Relaxed structures: P63/mmc La(0001) on P63mc AlN(10-10)

8 cells of La(0001) on 6 of AlN(10-10), with [1-100] along [1-210]; the film is strained by −0.6% and −4.5% in the plane and +3.3% along its normal. The learned potential PET-MAD placed the film on the substrate, for up to three pairs of terminations. DFT then relaxed up to 6 Å on each side of the interface, with the rest of the substrate held and the rest of the film rigid, and the same atoms of each slab alone.

The interface (Al84La32N84), relaxed in r2SCAN+rVV10:
200
Lattice="6.2031 0 0 0 14.9154 0 0 0 43.2" pbc="T T F"
N 3.1 3.088 7.481
N 6.202 3.088 7.481
N 3.1 8.06 7.481
N 6.202 8.06 7.481
N 3.1 13.032 7.481
N 6.202 13.032 7.481
Al 3.099 4.838 7.677
Al 6.2 4.838 7.677
Al 3.099 9.81 7.677
Al 6.2 9.81 7.677
Al 3.099 14.782 7.677
Al 6.2 14.782 7.677
Al 1.55 2.504 8.247
Al 4.652 2.504 8.247
Al 1.55 7.476 8.247
Al 4.652 7.476 8.247
Al 1.55 12.448 8.247
Al 4.652 12.448 8.247
N 1.548 0.605 8.31
N 4.65 0.605 8.31
N 1.548 5.576 8.31
N 4.65 5.576 8.31
N 1.548 10.548 8.31
N 4.65 10.548 8.31
N 1.55 3.065 10.12
N 4.651 3.065 10.12
N 1.55 8.037 10.12
N 4.651 8.037 10.12
N 1.55 13.008 10.12
N 4.651 13.008 10.12
Al 1.55 4.949 10.156
Al 4.651 4.949 10.156
Al 1.55 9.921 10.156
Al 4.651 9.921 10.156
Al 1.55 14.893 10.156
Al 4.651 14.893 10.156
N 3.1 0.586 11.007
N 6.202 0.586 11.007
Al 3.101 2.49 11.003
Al 6.202 2.49 11.003
N 3.1 5.558 11.007
N 6.202 5.558 11.007
Al 3.101 7.461 11.003
Al 6.202 7.461 11.003
N 3.1 10.53 11.007
N 6.202 10.53 11.007
Al 3.101 12.433 11.003
Al 6.202 12.433 11.003
N 0 3.066 12.801
N 3.102 3.066 12.801
Al 0 4.963 12.801
Al 3.102 4.963 12.801
N 0 8.038 12.801
N 3.102 8.038 12.801
Al 0 9.935 12.801
Al 3.102 9.935 12.801
N 0 13.01 12.801
N 3.102 13.01 12.801
Al 0 14.907 12.801
Al 3.102 14.907 12.801
N 1.551 0.58 13.697
N 4.652 0.58 13.697
Al 1.551 2.478 13.697
Al 4.652 2.478 13.697
N 1.551 5.552 13.697
N 4.652 5.552 13.697
Al 1.551 7.449 13.697
Al 4.652 7.449 13.697
N 1.551 10.524 13.697
N 4.652 10.524 13.697
Al 1.551 12.421 13.697
Al 4.652 12.421 13.697
N 1.551 3.066 15.487
N 4.652 3.066 15.487
Al 1.551 4.963 15.487
Al 4.652 4.963 15.487
N 1.551 8.038 15.487
N 4.652 8.038 15.487
Al 1.551 9.935 15.487
Al 4.652 9.935 15.487
N 1.551 13.01 15.487
N 4.652 13.01 15.487
Al 1.551 14.907 15.487
Al 4.652 14.907 15.487
N 0 0.58 16.383
N 3.102 0.58 16.383
Al 0 2.478 16.383
Al 3.102 2.478 16.383
N 0 5.552 16.383
N 3.102 5.552 16.383
Al 0 7.449 16.383
Al 3.102 7.449 16.383
N 0 10.524 16.383
N 3.102 10.524 16.383
Al 0 12.421 16.383
Al 3.102 12.421 16.383
N 0 3.066 18.173
N 3.102 3.066 18.173
Al 0 4.963 18.173
Al 3.102 4.963 18.173
N 0 8.038 18.173
N 3.102 8.038 18.173
Al 0 9.935 18.173
Al 3.102 9.935 18.173
N 0 13.01 18.173
N 3.102 13.01 18.173
Al 0 14.907 18.173
Al 3.102 14.907 18.173
N 1.551 0.58 19.069
N 4.652 0.58 19.069
Al 1.551 2.478 19.069
Al 4.652 2.478 19.069
N 1.551 5.552 19.069
N 4.652 5.552 19.069
Al 1.551 7.449 19.069
Al 4.652 7.449 19.069
N 1.551 10.524 19.069
N 4.652 10.524 19.069
Al 1.551 12.421 19.069
Al 4.652 12.421 19.069
N 1.557 3.065 20.87
N 4.645 3.066 20.87
Al 1.547 4.962 20.861
Al 4.655 4.963 20.862
N 1.543 8.033 20.861
N 4.659 8.035 20.859
Al 1.559 9.932 20.854
Al 4.644 9.934 20.855
N 1.553 13.014 20.864
N 4.652 13.015 20.863
Al 1.558 14.91 20.858
Al 4.645 14.911 20.859
N 0.001 0.581 21.738
N 3.1 5.564 21.737
Al 3.102 7.462 21.748
N 0.001 10.552 21.703
Al 3.103 12.388 21.743
N 3.1 0.588 21.768
Al -0.001 2.475 21.752
Al 3.101 2.486 21.796
N 0 5.536 21.774
Al 6.201 7.431 21.763
N 3.101 10.498 21.768
Al 0.001 12.445 21.77
Al 0.002 9.948 23.446
Al 0.001 0.023 23.525
N 6.202 3.039 23.548
Al 3.1 5.016 23.521
N 3.102 8.039 23.538
N 6.201 8.054 23.549
N 3.104 12.968 23.519
Al 3.099 14.856 23.538
N 3.101 3.105 23.62
Al 6.2 4.938 23.582
Al 3.101 9.934 23.615
N 0.005 13.039 23.602
N 1.51 10.496 24.439
N 4.693 10.494 24.437
N 1.558 0.544 24.478
N 4.641 0.534 24.466
Al 1.517 2.444 24.504
Al 4.686 2.434 24.5
N 1.549 5.554 24.486
N 4.65 5.554 24.485
Al 1.571 7.468 24.461
Al 4.628 7.46 24.468
Al 1.579 12.374 24.469
Al 4.632 12.372 24.465
La 6.181 9.859 26.37
La 3.137 4.457 26.458
La 6.194 14.202 26.492
La 3.113 0.609 26.589
La 0.039 5.957 26.649
La 3.122 11.969 27.41
La 3.087 8.026 27.536
La 6.156 2.807 27.688
La 4.377 6.443 29.969
La 1.081 8.408 30.01
La 0.974 12.128 30.008
La 1.223 0.767 30.133
La 4.112 2.803 30.103
La 1.294 4.778 30.117
La 4.396 10.323 30.054
La 4.288 14.133 30.128
La 3.288 0.93 33.089
La 0.186 2.794 33.089
La 3.288 4.659 33.089
La 0.186 6.523 33.089
La 3.288 8.388 33.089
La 0.186 10.252 33.089
La 3.288 12.117 33.089
La 0.186 13.981 33.089
La 5.265 0.94 35.898
La 2.164 2.804 35.898
La 5.265 4.669 35.898
La 2.164 6.533 35.898
La 5.265 8.398 35.898
La 2.164 10.262 35.898
La 5.265 12.127 35.898
La 2.164 13.991 35.898

The strained slab of P63/mmc La(0001) alone (La32), relaxed in r2SCAN+rVV10:
32
Lattice="6.2031 0 0 0 14.9154 0 0 0 22.4" pbc="T T F"
La 2.808 0.786 6.808
La 5.995 2.672 6.82
La 2.819 4.564 6.824
La 5.925 6.367 6.833
La 2.879 8.262 6.823
La 5.915 10.149 6.811
La 2.837 11.971 6.83
La 5.948 13.879 6.84
La 3.902 2.656 9.599
La 0.799 8.274 9.606
La 0.792 11.983 9.646
La 3.896 13.86 9.63
La 0.801 0.806 9.709
La 0.799 4.545 9.686
La 3.9 6.387 9.678
La 3.897 10.126 9.704
La 3.958 0.804 12.773
La 0.856 2.669 12.773
La 3.958 4.533 12.773
La 0.856 6.398 12.773
La 3.958 8.262 12.773
La 0.856 10.127 12.773
La 3.958 11.991 12.773
La 0.856 13.855 12.773
La 5.936 0.815 15.581
La 2.834 2.679 15.581
La 5.936 4.543 15.581
La 2.834 6.408 15.581
La 5.936 8.272 15.581
La 2.834 10.137 15.581
La 5.936 12.001 15.581
La 2.834 13.866 15.581
